Relaxed structures from a DFT study of the reaction O-H* + SiMe3(OMe) → O-SiMe3* + MeOH (first ligand exchange) on hydroxylated α-Al2O3(0001), with 15.3 bridging OH per nm²

They can include metastable forms and reference structures, such as a clean host or a free molecule. Learned potentials proposed many of the starting structures, and made any amorphous part.

A slab (Al49C3H29O84Si), relaxed in r2SCAN+rVV10 with the first 35 atoms held:
166
Lattice="12.5758 0 0 -6.2879 10.891 0 0 0 25" pbc="T T F"
Al 0.001 0 6
Al 8.085 1.556 6
Al 3.594 3.112 6
Al -0.897 4.668 6
Al 7.187 6.224 6
Al 2.696 7.78 6
Al -1.796 9.335 6
O 11.002 0.59 6.137
O 1.299 1.069 6.137
O 3.871 1.453 6.137
O 6.511 2.146 6.137
O 9.383 2.625 6.137
O -0.621 3.009 6.137
O 2.019 3.702 6.137
O 4.892 4.181 6.137
O 7.464 4.565 6.137
O -2.472 5.258 6.137
O 0.401 5.737 6.137
O 2.972 6.121 6.137
O 5.612 6.814 6.137
O -4.091 7.293 6.137
O -1.519 7.677 6.137
O 1.121 8.369 6.137
O 3.994 8.848 6.137
O 6.565 9.233 6.137
O -3.37 9.925 6.137
O -0.498 10.404 6.137
O 2.074 10.789 6.137
Al 5.391 1.038 7.002
Al 0.899 2.594 7.002
Al 8.984 4.149 7.002
Al 4.492 5.705 7.002
Al 0.001 7.261 7.002
Al -4.491 8.817 7.002
Al 3.594 10.373 7.002
Al 2.696 0.518 7.278
Al 10.78 2.075 7.28
Al 6.289 3.63 7.28
Al 1.797 5.188 7.283
Al -2.693 6.742 7.28
Al 5.389 8.3 7.283
Al 0.901 9.854 7.28
O 4.278 0.063 8.277
O 6.79 0.561 8.276
O 9.598 0.936 8.277
O -0.214 1.622 8.277
O 2.299 2.114 8.273
O 5.106 2.489 8.278
O 7.867 3.18 8.282
O 10.38 3.672 8.275
O 0.617 4.047 8.279
O 3.376 4.736 8.284
O 5.888 5.226 8.277
O 8.697 5.6 8.279
O -1.11 6.286 8.282
O 1.405 6.782 8.286
O 4.201 7.152 8.291
O 6.969 7.845 8.277
O -3.09 8.337 8.273
O -0.277 8.709 8.279
O 2.475 9.403 8.282
O 4.992 9.895 8.275
O -4.772 10.269 8.276
Al 3.592 3.11 9.144
Al -0.896 4.662 9.148
Al 7.182 6.225 9.145
Al -1.789 9.329 9.144
Al 0.002 0 9.151
Al 8.088 1.556 9.151
Al 2.694 7.788 9.172
Al 5.393 1.032 9.606
Al 0.896 2.593 9.61
Al 8.979 4.154 9.61
Al 4.482 5.708 9.616
Al 0.008 7.256 9.616
Al -4.491 8.82 9.604
Al 3.592 10.376 9.614
O -0.63 3.235 10.448
O 6.569 9.467 10.449
O 8.361 0.128 10.461
O 11.188 0.487 10.461
O 1.117 0.965 10.464
O 3.871 1.662 10.457
O 6.693 2.036 10.464
O 9.192 2.528 10.468
O 2.21 3.577 10.46
O 4.703 4.074 10.468
O 7.456 4.795 10.471
O -2.287 5.148 10.465
O 0.228 5.639 10.488
O 2.961 6.325 10.514
O 5.797 6.706 10.463
O 8.305 7.187 10.453
O -1.518 7.894 10.456
O 1.312 8.236 10.489
O 3.801 8.742 10.457
O -3.18 9.807 10.46
O -0.674 10.295 10.457
Al 2.697 0.496 11.383
Al 10.779 2.08 11.384
Al 6.283 3.633 11.373
Al 1.809 5.163 11.424
Al -2.693 6.74 11.38
Al 5.396 8.334 11.378
Al 0.919 9.847 11.382
Al -0.015 0.034 11.728
Al 8.057 1.587 11.726
Al 3.566 3.079 11.704
Al -0.915 4.691 11.715
Al 7.175 6.267 11.706
Al -1.805 9.348 11.708
Al 2.697 7.765 11.77
O 0.631 4.194 12.519
O -0.265 8.871 12.547
O 6.94 0.443 12.61
H 4.84 0.579 12.639
O 9.599 1.123 12.567
O -0.419 1.559 12.621
O 2.446 1.966 12.608
H 0.331 2.177 12.629
O 5.122 2.658 12.552
O 7.641 3.124 12.622
O -2.04 3.569 12.608
H 8.398 3.734 12.648
O 3.162 4.569 12.642
O 5.989 5.171 12.62
O 8.697 5.768 12.568
O -1.317 6.214 12.625
H -0.596 6.865 12.619
O 4.273 7.457 12.591
O 6.788 7.788 12.598
O -2.935 8.221 12.599
H 7.536 8.407 12.631
O 2.292 9.326 12.607
O 5.127 9.819 12.574
H 3.065 9.916 12.629
O -4.763 10.422 12.557
O -2.207 10.863 12.622
H 3.977 5.082 12.669
O 1.656 6.658 12.819
H 4.685 6.654 12.914
H 7.334 0.159 13.439
H 2.84 1.681 13.435
H -1.653 3.277 13.437
H 0.812 4.34 13.446
H 6.38 4.878 13.449
H -2.556 7.947 13.437
H 5.376 9.447 13.422
H 9.78 1.349 13.478
H 5.306 2.841 13.472
H 8.856 6.046 13.469
H -0.128 9.143 13.454
H -4.599 10.653 13.471
Si 1.707 6.635 14.475
H 3.997 5.728 14.914
H 1.276 9.058 14.882
H -0.256 5.11 14.954
H 3.982 7.491 15.065
H -0.225 8.107 15.122
H 1.279 4.214 15.17
C 0.788 5.188 15.269
C 3.41 6.584 15.255
C 0.86 8.121 15.257
H 0.78 5.407 16.341
H 3.276 6.479 16.336
H 1.042 8.087 16.335

A slab (Al49C3H29O84Si), relaxed in r2SCAN+rVV10 with the first 35 atoms held:
166
Lattice="12.5758 0 0 -6.2879 10.891 0 0 0 25" pbc="T T F"
Al 0.001 0 6
Al 8.085 1.556 6
Al 3.594 3.112 6
Al -0.897 4.668 6
Al 7.187 6.224 6
Al 2.696 7.78 6
Al -1.796 9.335 6
O 11.002 0.59 6.137
O 1.299 1.069 6.137
O 3.871 1.453 6.137
O 6.511 2.146 6.137
O 9.383 2.625 6.137
O -0.621 3.009 6.137
O 2.019 3.702 6.137
O 4.892 4.181 6.137
O 7.464 4.565 6.137
O -2.472 5.258 6.137
O 0.401 5.737 6.137
O 2.972 6.121 6.137
O 5.612 6.814 6.137
O -4.091 7.293 6.137
O -1.519 7.677 6.137
O 1.121 8.369 6.137
O 3.994 8.848 6.137
O 6.565 9.233 6.137
O -3.37 9.925 6.137
O -0.498 10.404 6.137
O 2.074 10.789 6.137
Al 5.391 1.038 7.002
Al 0.899 2.594 7.002
Al 8.984 4.149 7.002
Al 4.492 5.705 7.002
Al 0.001 7.261 7.002
Al -4.491 8.817 7.002
Al 3.594 10.373 7.002
Al 2.696 0.518 7.278
Al 10.78 2.075 7.28
Al 6.288 3.631 7.279
Al 1.797 5.189 7.283
Al -2.694 6.742 7.28
Al 5.388 8.3 7.283
Al 0.9 9.854 7.281
O 4.278 0.062 8.278
O 6.789 0.561 8.276
O 9.599 0.936 8.275
O -0.214 1.623 8.28
O 2.298 2.114 8.272
O 5.105 2.488 8.276
O 7.867 3.18 8.282
O 10.381 3.671 8.276
O 0.615 4.046 8.279
O 3.374 4.737 8.284
O 5.888 5.227 8.277
O 8.697 5.6 8.278
O -1.109 6.286 8.284
O 1.404 6.781 8.287
O 4.202 7.152 8.29
O 6.968 7.846 8.278
O -3.09 8.337 8.274
O -0.278 8.71 8.278
O 2.476 9.402 8.283
O 4.992 9.896 8.276
O -4.773 10.269 8.276
Al 8.089 1.555 9.15
Al 3.591 3.111 9.14
Al 7.181 6.225 9.144
Al -1.79 9.328 9.146
Al 0.001 0 9.153
Al -0.897 4.662 9.15
Al 2.694 7.787 9.172
Al 5.392 1.031 9.605
Al 0.896 2.593 9.61
Al 8.978 4.153 9.609
Al 4.482 5.709 9.616
Al 0.01 7.254 9.617
Al -4.493 8.822 9.605
Al 3.594 10.376 9.614
O 8.36 0.134 10.452
O 11.188 0.489 10.463
O 1.117 0.964 10.465
O 3.869 1.66 10.454
O 6.692 2.036 10.463
O 9.193 2.529 10.467
O -0.622 3.238 10.461
O 2.201 3.578 10.461
O 4.705 4.07 10.455
O 7.453 4.796 10.469
O -2.287 5.145 10.458
O 0.233 5.636 10.494
O 2.965 6.333 10.514
O 5.791 6.707 10.472
O 8.303 7.187 10.45
O -1.514 7.899 10.458
O 1.308 8.237 10.486
O 3.808 8.74 10.457
O 6.568 9.467 10.453
O -3.179 9.806 10.461
O -0.674 10.295 10.463
Al 2.697 0.495 11.384
Al 10.779 2.081 11.387
Al 6.28 3.633 11.369
Al 1.813 5.173 11.432
Al -2.695 6.74 11.371
Al 5.396 8.335 11.39
Al 0.919 9.85 11.375
Al -0.015 0.036 11.73
Al 8.055 1.59 11.723
Al 3.565 3.076 11.693
Al -0.915 4.693 11.719
Al 7.173 6.266 11.707
Al -1.804 9.347 11.713
Al 2.705 7.774 11.769
O 5.119 2.659 12.549
O 6.943 0.445 12.613
H 4.837 0.584 12.64
O 9.597 1.125 12.566
O -0.419 1.559 12.625
O 2.445 1.969 12.604
H 0.333 2.174 12.641
O 7.638 3.127 12.618
O -2.043 3.57 12.608
H 8.394 3.739 12.643
O 0.628 4.224 12.573
O 3.171 4.575 12.596
O 5.984 5.171 12.619
O 8.695 5.764 12.562
O -1.334 6.219 12.594
H -0.61 6.866 12.624
O 4.268 7.466 12.635
O 6.789 7.787 12.599
O -2.942 8.223 12.594
H 7.539 8.404 12.632
O -0.266 8.872 12.58
O 2.295 9.348 12.562
O 5.128 9.821 12.577
H 3.061 9.946 12.597
O -4.763 10.424 12.559
O -2.207 10.864 12.623
H 3.987 5.08 12.654
O 1.668 6.682 12.821
H 4.681 6.641 12.9
H 7.365 0.155 13.427
H 2.834 1.689 13.436
H -1.664 3.279 13.44
H 6.371 4.874 13.448
H -2.574 7.945 13.436
H 5.37 9.453 13.429
H 9.777 1.34 13.48
H 5.292 2.852 13.469
H 0.799 4.402 13.497
H 8.866 6.03 13.465
H -0.148 9.209 13.469
H -4.598 10.651 13.473
Si 1.707 6.713 14.48
H -0.396 5.332 14.95
H 3.138 8.704 14.928
H 3.939 5.688 14.971
H -0.719 7.047 15.01
H 1.442 9.159 15.033
H 2.683 4.459 15.06
C 0.035 6.292 15.238
C 2.154 8.362 15.249
C 2.906 5.504 15.276
H 0.178 6.28 16.323
H 2.171 8.213 16.334
H 2.85 5.655 16.358

A slab (Al49C3H29O84Si), relaxed in r2SCAN+rVV10 with the first 35 atoms held:
166
Lattice="12.5758 0 0 -6.2879 10.891 0 0 0 25" pbc="T T F"
Al 0.001 0 6
Al 8.085 1.556 6
Al 3.594 3.112 6
Al -0.897 4.668 6
Al 7.187 6.224 6
Al 2.696 7.78 6
Al -1.796 9.335 6
O 11.002 0.59 6.137
O 1.299 1.069 6.137
O 3.871 1.453 6.137
O 6.511 2.146 6.137
O 9.383 2.625 6.137
O -0.621 3.009 6.137
O 2.019 3.702 6.137
O 4.892 4.181 6.137
O 7.464 4.565 6.137
O -2.472 5.258 6.137
O 0.401 5.737 6.137
O 2.972 6.121 6.137
O 5.612 6.814 6.137
O -4.091 7.293 6.137
O -1.519 7.677 6.137
O 1.121 8.369 6.137
O 3.994 8.848 6.137
O 6.565 9.233 6.137
O -3.37 9.925 6.137
O -0.498 10.404 6.137
O 2.074 10.788 6.137
Al 5.39 1.038 7.002
Al 0.899 2.594 7.002
Al 8.984 4.149 7.002
Al 4.492 5.705 7.002
Al 0.001 7.261 7.002
Al -4.49 8.817 7.002
Al 3.594 10.373 7.002
Al 2.695 0.519 7.279
Al 10.78 2.075 7.28
Al 6.289 3.631 7.28
Al 1.798 5.188 7.283
Al -2.694 6.742 7.281
Al 5.39 8.298 7.282
Al 0.899 9.854 7.28
O 4.276 0.065 8.277
O 6.79 0.56 8.276
O 9.598 0.933 8.278
O -0.215 1.622 8.278
O 2.298 2.115 8.275
O 5.107 2.489 8.278
O 7.869 3.177 8.28
O 10.381 3.672 8.276
O 0.617 4.048 8.28
O 3.376 4.736 8.285
O 5.89 5.225 8.274
O 8.7 5.601 8.278
O -1.111 6.287 8.283
O 1.401 6.784 8.285
O 4.202 7.153 8.289
O 6.971 7.845 8.277
O -3.091 8.338 8.275
O -0.28 8.711 8.28
O 2.475 9.401 8.283
O 4.992 9.894 8.277
O -4.774 10.269 8.277
Al 0.002 0 9.149
Al 3.594 3.111 9.149
Al -0.896 4.664 9.149
Al 7.185 6.221 9.148
Al -1.792 9.334 9.144
Al 8.087 1.555 9.15
Al 2.692 7.783 9.166
Al 5.391 1.038 9.608
Al 0.899 2.596 9.611
Al 8.982 4.151 9.609
Al 4.483 5.706 9.618
Al 0.001 7.259 9.615
Al -4.492 8.818 9.607
Al 3.591 10.372 9.611
O -0.628 3.235 10.45
O 8.362 0.121 10.464
O 11.187 0.479 10.465
O 1.113 0.966 10.465
O 3.873 1.672 10.461
O 6.697 2.033 10.467
O 9.198 2.522 10.465
O 2.213 3.584 10.462
O 4.711 4.075 10.464
O 7.465 4.788 10.463
O -2.285 5.148 10.466
O 0.225 5.643 10.488
O 2.95 6.338 10.5
O 5.804 6.699 10.453
O 8.299 7.189 10.461
O -1.524 7.898 10.457
O 1.304 8.246 10.49
O 3.8 8.741 10.46
O 6.565 9.459 10.456
O -3.187 9.814 10.461
O -0.681 10.3 10.457
Al 2.695 0.516 11.384
Al 10.783 2.077 11.381
Al 6.294 3.629 11.384
Al 1.808 5.168 11.418
Al -2.699 6.742 11.381
Al 5.394 8.302 11.368
Al 0.904 9.852 11.384
Al 12.553 0.02 11.722
Al 8.066 1.576 11.722
Al 3.583 3.119 11.714
Al -0.917 4.694 11.717
Al 7.163 6.246 11.718
Al -1.82 9.357 11.707
Al 2.674 7.781 11.759
O 0.631 4.202 12.515
O 4.257 7.319 12.504
O -0.279 8.88 12.545
O 6.942 0.44 12.61
H 4.825 0.597 12.645
O 9.609 1.106 12.566
O -0.419 1.546 12.622
O 2.453 1.996 12.612
H 0.339 2.154 12.628
O 5.123 2.649 12.564
O 7.667 3.098 12.627
O -2.035 3.562 12.611
H 8.421 3.711 12.647
O 3.181 4.629 12.625
O 6.045 5.111 12.615
H 3.922 5.257 12.645
O 8.706 5.769 12.565
O -1.319 6.217 12.628
H -0.597 6.867 12.614
O 6.769 7.77 12.618
O -2.944 8.226 12.6
H 7.524 8.382 12.642
O 2.283 9.322 12.633
O 5.138 9.782 12.6
H 3.045 9.927 12.648
O -4.768 10.435 12.563
O -2.216 10.873 12.623
O 1.626 6.682 12.819
H 7.337 0.158 13.438
H 2.858 1.7 13.431
H -1.637 3.267 13.433
H 0.83 4.323 13.441
H 6.463 4.815 13.428
H 4.484 7.43 13.424
H -2.563 7.952 13.437
H -0.159 9.167 13.449
H 5.513 9.478 13.429
H 9.776 1.365 13.471
H 5.283 2.914 13.469
H 8.869 6.033 13.47
H -4.603 10.687 13.471
Si 1.653 6.671 14.468
H 4.083 6.195 14.946
H -0.476 7.899 15.011
H 0.933 9.003 15.015
H 1.613 4.201 15.074
H -0.04 4.89 15.07
H 3.723 7.939 15.11
C 1.013 5.093 15.281
C 3.338 6.927 15.265
C 0.583 7.997 15.262
H 3.211 6.809 16.345
H 0.666 7.89 16.348
H 1.084 5.265 16.359

A slab (Al49C3H29O84Si), relaxed in r2SCAN+rVV10 with the first 35 atoms held:
166
Lattice="12.5758 0 0 -6.2879 10.891 0 0 0 25" pbc="T T F"
Al 0.001 0 6
Al 8.085 1.556 6
Al 3.594 3.112 6
Al -0.897 4.668 6
Al 7.187 6.224 6
Al 2.696 7.78 6
Al -1.796 9.335 6
O 11.002 0.59 6.137
O 1.299 1.069 6.137
O 3.871 1.453 6.137
O 6.511 2.146 6.137
O 9.383 2.625 6.137
O -0.621 3.009 6.137
O 2.019 3.702 6.137
O 4.892 4.181 6.137
O 7.464 4.565 6.137
O -2.472 5.258 6.137
O 0.401 5.737 6.137
O 2.972 6.121 6.137
O 5.612 6.814 6.137
O -4.091 7.293 6.137
O -1.519 7.677 6.137
O 1.121 8.369 6.137
O 3.994 8.848 6.137
O 6.565 9.233 6.137
O -3.37 9.925 6.137
O -0.498 10.404 6.137
O 2.074 10.789 6.137
Al 5.391 1.038 7.002
Al 0.899 2.594 7.002
Al 8.984 4.149 7.002
Al 4.492 5.705 7.002
Al 0.001 7.261 7.002
Al -4.491 8.817 7.002
Al 3.594 10.373 7.002
Al 2.695 0.518 7.284
Al 10.78 2.071 7.28
Al 6.291 3.63 7.28
Al 1.797 5.191 7.281
Al -2.696 6.744 7.275
Al 5.388 8.298 7.283
Al 0.902 9.852 7.28
O 4.274 0.072 8.284
O 6.789 0.557 8.276
O 9.602 0.929 8.277
O -0.212 1.621 8.282
O 2.297 2.125 8.298
O 5.11 2.494 8.289
O 7.871 3.172 8.278
O 10.38 3.667 8.272
O 0.621 4.041 8.288
O 3.38 4.722 8.285
O 5.889 5.218 8.285
O 8.696 5.598 8.274
O -1.128 6.292 8.258
O 1.4 6.783 8.272
O 4.21 7.151 8.279
O 6.971 7.844 8.281
O -3.097 8.343 8.276
O -0.29 8.716 8.273
O 2.482 9.397 8.277
O 4.997 9.892 8.277
O -4.774 10.273 8.282
Al 8.094 1.545 9.149
Al -0.912 4.672 9.131
Al 0.001 0 9.153
Al 3.602 3.113 9.155
Al 7.192 6.221 9.151
Al 2.699 7.779 9.18
Al -1.801 9.338 9.152
Al 5.398 1.033 9.612
Al 0.9 2.603 9.625
Al 8.977 4.138 9.607
Al 4.495 5.708 9.608
Al -0.015 7.282 9.59
Al -4.494 8.816 9.613
Al 3.595 10.35 9.616
O 0.147 5.632 10.389
O 2.976 6.303 10.447
O -1.531 7.905 10.447
O 1.305 8.245 10.445
O 8.366 0.107 10.461
O 11.192 0.467 10.468
O 1.12 0.975 10.48
O 3.866 1.684 10.461
O 6.71 2.028 10.456
O 9.201 2.508 10.463
O -0.629 3.221 10.461
O 2.222 3.626 10.548
O 4.698 4.094 10.522
O 7.469 4.783 10.461
O -2.307 5.134 10.46
O 5.808 6.691 10.465
O 8.305 7.187 10.466
O 3.804 8.726 10.465
O 6.568 9.456 10.468
O -3.188 9.815 10.472
O -0.682 10.296 10.467
Al 1.662 5.265 11.304
Al 2.698 0.513 11.382
Al 10.779 2.054 11.386
Al 6.324 3.624 11.383
Al -2.677 6.741 11.382
Al 5.371 8.284 11.375
Al 0.92 9.824 11.381
Al 12.553 0.008 11.729
Al 8.072 1.549 11.721
Al 3.615 3.107 11.73
Al -0.952 4.657 11.704
Al 7.182 6.247 11.723
Al -1.805 9.348 11.728
Al 2.599 7.68 11.81
O 5.174 2.604 12.514
O 4.24 7.258 12.538
O -0.259 8.867 12.536
O 6.952 0.421 12.608
H 4.856 0.576 12.623
O 9.614 1.075 12.559
O -0.422 1.532 12.634
O 7.687 3.077 12.63
O 10.516 3.532 12.61
O 0.605 4.224 12.551
O 6.095 5.094 12.634
O 8.727 5.772 12.567
O -1.292 6.197 12.599
O 1.589 6.501 12.59
H -0.468 6.729 12.613
O 6.766 7.763 12.627
O -2.923 8.217 12.618
H 7.517 8.38 12.649
O 2.273 9.271 12.638
H 3.053 9.85 12.645
O 5.138 9.758 12.613
O -4.76 10.45 12.575
O -2.209 10.88 12.624
O 2.503 2.018 12.669
H 0.315 2.164 12.671
H 8.46 3.668 12.654
H 3.981 5.382 12.763
O 3.443 4.583 13.019
H 0.742 4.878 13.252
H 7.34 0.107 13.428
H 2.961 1.619 13.415
H 5.416 2.733 13.429
H -1.641 3.269 13.434
H 6.554 4.778 13.416
H 4.383 7.522 13.447
H -2.499 7.917 13.427
H 5.531 9.458 13.436
H 9.786 1.319 13.468
H 8.886 6.04 13.471
H -0.005 8.923 13.455
H -4.611 10.704 13.485
Si 3.268 4.571 14.718
H 1.209 3.172 14.815
H 3.008 7.003 14.965
H 4.301 2.306 15.177
H 5.53 3.585 15.228
H 0.847 4.859 15.222
H 4.725 6.534 15.18
C 1.586 4.061 15.321
C 3.687 6.255 15.382
C 4.486 3.348 15.454
H 1.686 3.841 16.388
H 4.387 3.401 16.543
H 3.558 6.245 16.468
